Relaxed structures: Im-3m Na(110) on Cmcm LaRh(010)

4 cells of Na(110) on 3 of LaRh(010), with [001] along [001]; the film is strained by +0.5% and −2.0% in the plane and +1.3% along its normal. The learned potential PET-MAD placed the film on the substrate, for up to three pairs of terminations. DFT then relaxed up to 6 Å on each side of the interface, with the rest of the substrate held and the rest of the film rigid, and the same atoms of each slab alone.

The interface (La12Na16Rh12), relaxed in r2SCAN+rVV10:
40
Lattice="0 4.0978 0 -11.8979 0 0 0 0 33.6" pbc="T T F"
La -9.92 1.028 6.56
La -5.954 1.028 6.56
La -1.988 1.028 6.56
Rh -7.944 3.072 7.133
Rh -3.978 3.072 7.133
Rh -0.012 3.072 7.133
Rh -7.932 1.025 9.139
Rh -3.966 1.025 9.139
Rh -0.001 1.025 9.139
La -9.92 3.076 9.662
La -5.954 3.076 9.662
La -1.988 3.076 9.662
La -11.894 1.046 12.203
La -3.974 1.046 12.2
La -7.935 1.054 12.221
Rh -9.919 3.11 12.811
Rh -5.951 3.109 12.806
Rh -1.984 3.086 12.816
Rh -9.927 1.089 14.847
Rh -5.941 1.088 14.838
Rh -1.983 1.039 14.9
La -3.945 3.124 15.291
La -0.021 3.124 15.297
La -7.934 3.145 15.366
Na -5.585 1.271 17.948
Na -10.266 1.271 17.977
Na -1.991 0.856 18.091
Na -7.894 3.44 19.344
Na -4.728 3.72 21.283
Na -10.776 3.752 21.435
Na -1.796 1.794 21.604
Na -7.708 1.605 22.017
Na -10.711 1.695 24.707
Na -4.763 1.695 24.707
Na -7.737 3.744 24.707
Na -1.788 3.744 24.707
Na -7.737 1.699 27.699
Na -1.788 1.699 27.699
Na -10.711 3.748 27.699
Na -4.762 3.748 27.699

The strained slab of Im-3m Na(110) alone (Na16), relaxed in r2SCAN+rVV10:
16
Lattice="0 4.0978 0 -11.8979 0 0 0 0 22.4" pbc="T T F"
Na -10.7 1.852 6.71
Na -4.751 1.852 6.71
Na -7.725 3.901 6.71
Na -1.776 3.901 6.71
Na -7.725 1.852 9.706
Na -1.776 1.852 9.706
Na -10.7 3.901 9.706
Na -4.751 3.901 9.706
Na -10.699 1.846 12.697
Na -4.75 1.846 12.697
Na -7.724 3.895 12.697
Na -1.775 3.895 12.697
Na -7.724 1.85 15.69
Na -1.775 1.85 15.69
Na -10.698 3.899 15.69
Na -4.75 3.899 15.69
